Relaxed crystal structures

TiNi2P2 (P-3m1), relaxed in r2SCAN:
{"group": "P-3m1", "cell": {"a": 3.632, "c": 5.794}, "sites": [["Ti", "1a", 0, 0, 0], ["Ni", "2d", "1/3", "2/3", 0.6407], ["P", "2d", "1/3", "2/3", 0.2531]]}

Ti4Ni2P5 (R-3m), relaxed in r2SCAN:
{"group": "R-3m", "cell": {"a": 3.552, "c": 43.955}, "sites": [["Ti", "6c", 0, 0, 0.3639], ["Ti", "6c", 0, 0, 0.4341], ["Ni", "6c", 0, 0, 0.1847], ["P", "3a", 0, 0, 0], ["P", "6c", 0, 0, 0.2677], ["P", "6c", 0, 0, 0.1328]]}

TiP2 (I4/mcm), relaxed in PBEsol:
{"group": "I4/mcm", "cell": {"a": 5.36, "c": 6.09}, "sites": [["Ti", "4a", 0, 0, 0.25], ["P", "8h", 0.1427, 0.6427, 0]]}

TiP2 (I4/mcm), relaxed in r2SCAN:
{"group": "I4/mcm", "cell": {"a": 5.416, "c": 6.174}, "sites": [["Ti", "4a", 0, 0, 0.25], ["P", "8h", 0.1412, 0.6412, 0]]}

TiP4 (C2/c), relaxed in r2SCAN:
{"group": "C2/c", "cell": {"a": 5.361, "b": 11.403, "c": 6.118, "beta": 111.99}, "sites": [["Ti", "4e", 0, 0.9359, 0.25], ["P", "8f", 0.2205, 0.4068, 0.8181], ["P", "8f", 0.2789, 0.7715, 0.1865]]}

Ti2Cu3P4 (Pm), relaxed in r2SCAN:
{"group": "Pm", "cell": {"a": 6.313, "b": 3.663, "c": 5.91, "beta": 89.97}, "sites": [["Ti", "1a", 0, 0, 0], ["Ti", "1b", 0.4938, 0.5, 0.008], ["P", "1a", 0.3172, 0, 0.2447], ["P", "1b", 0.8456, 0.5, 0.2448], ["P", "1a", 0.6613, 0, 0.766], ["P", "1b", 0.1663, 0.5, 0.7602], ["Cu", "1a", 0.3271, 0, 0.6309], ["Cu", "1b", 0.8324, 0.5, 0.637], ["Cu", "1a", 0.6604, 0, 0.3595]]}
